Relaxed surfaces of La2Au (Pnma)

Miller indices refer to the conventional cell with roughly a = 7.5 Å, b = 5.2 Å, c = 9.5 Å. A slab's termination, or an adsorbate's site, needn't be the most stable one. Unless it was free, the lattice is the bulk crystal's, which may come from another functional.

A (001) slab (6 Au and 12 La atoms), relaxed in r2SCAN:
18
Lattice="5.1729 0 0 0 7.4632 0 0 0 28.4308" pbc="T T F"
La 3.88 0.379 7.886
La 1.293 4.777 8.52
Au 1.293 1.832 8.902
Au 3.88 5.774 10.117
La 3.88 2.71 10.472
La 1.293 7.369 11.15
La 1.293 3.677 12.575
La 3.88 6.342 13.29
Au 3.88 1.891 13.436
Au 1.293 5.572 14.995
La 1.293 1.122 15.141
La 3.88 3.786 15.856
La 3.88 0.094 17.281
La 1.293 4.753 17.959
Au 1.293 1.689 18.314
Au 3.88 5.631 19.529
La 3.88 2.686 19.911
La 1.293 7.084 20.545

A (001) slab with La6 beyond the crystal's formula (10 Au and 26 La atoms), relaxed in r2SCAN:
36
Lattice="7.4632 0 0 0 10.3459 0 0 0 28.4308" pbc="T T F"
La 1.608 3.885 7.814
La 0.158 1.015 7.928
La 0.171 6.738 7.917
La 5.192 3.89 8.616
La 4.637 9.043 8.556
Au 1.811 9.049 9.118
Au 5.663 1.16 10.307
Au 5.656 6.607 10.269
La 2.663 1.442 10.409
La 2.635 6.326 10.461
La 7.389 3.858 10.996
La 7.338 9.077 11.291
La 3.704 3.909 12.524
La 3.659 9.034 12.522
La 6.358 6.404 13.287
Au 1.893 1.246 13.36
La 6.299 1.347 13.403
Au 1.893 6.523 13.491
Au 5.57 8.996 14.94
La 1.165 3.826 15.028
Au 5.57 3.927 15.071
La 1.106 9.115 15.144
La 3.759 1.263 15.907
La 3.804 6.485 15.909
La 0.125 6.442 17.14
La 0.074 1.315 17.435
La 4.8 3.731 18.021
La 4.829 9.193 17.97
Au 1.8 4.013 18.123
Au 1.807 8.912 18.162
Au 5.653 6.47 19.313
La 2.271 1.283 19.815
La 2.826 6.476 19.875
La 7.305 4.158 20.503
La 7.292 8.781 20.514
La 5.856 1.287 20.617

A (001) slab with La6 beyond the crystal's formula (10 Au and 26 La atoms), relaxed in r2SCAN:
36
Lattice="5.1729 0 0 0 14.9263 0 0 0 28.4308" pbc="T T F"
La 1.293 1.513 7.695
La 3.88 7.761 7.844
La 3.88 14.742 7.878
La 1.293 12.03 8.548
La 1.293 5.025 8.712
Au 1.293 9.086 8.851
Au 3.88 5.813 10.216
La 3.88 2.655 10.308
Au 3.88 12.929 10.341
La 3.88 9.95 10.497
La 1.293 14.872 10.856
La 1.293 7.353 11.27
La 1.293 3.641 12.509
La 1.293 11.206 12.625
Au 3.88 1.926 13.3
La 3.88 6.309 13.335
La 3.88 13.841 13.304
Au 3.88 9.361 13.499
Au 1.293 5.566 14.932
La 1.293 1.085 15.127
La 1.293 8.617 15.095
Au 1.293 13 15.131
La 3.88 3.721 15.805
La 3.88 11.285 15.922
La 3.88 7.573 17.161
La 3.88 0.054 17.575
La 1.293 4.976 17.933
Au 1.293 1.998 18.09
La 1.293 12.271 18.123
Au 1.293 9.113 18.215
Au 3.88 5.841 19.58
La 3.88 9.901 19.719
La 3.88 2.896 19.883
La 1.293 0.184 20.553
La 1.293 7.165 20.587
La 3.88 13.413 20.736

A (001) slab with La8 beyond the crystal's formula (4 Au and 16 La atoms), relaxed in r2SCAN:
20
Lattice="5.1729 0 0 0 7.4632 0 0 0 32.9139" pbc="T T F"
La 3.88 3.297 8.905
La 3.88 7.19 9.922
La 1.293 1.748 10.415
La 1.293 4.882 10.814
La 3.88 2.567 12.561
Au 3.88 5.631 12.652
La 1.293 7.423 13.308
La 1.293 3.75 14.77
Au 3.88 1.933 15.598
La 3.88 6.348 15.625
La 1.293 1.115 17.289
Au 1.293 5.53 17.316
La 3.88 3.714 18.143
La 3.88 0.04 19.606
Au 1.293 1.832 20.262
La 1.293 4.896 20.353
La 3.88 2.581 22.1
La 3.88 5.715 22.499
La 1.293 0.273 22.992
La 1.293 4.167 24.009
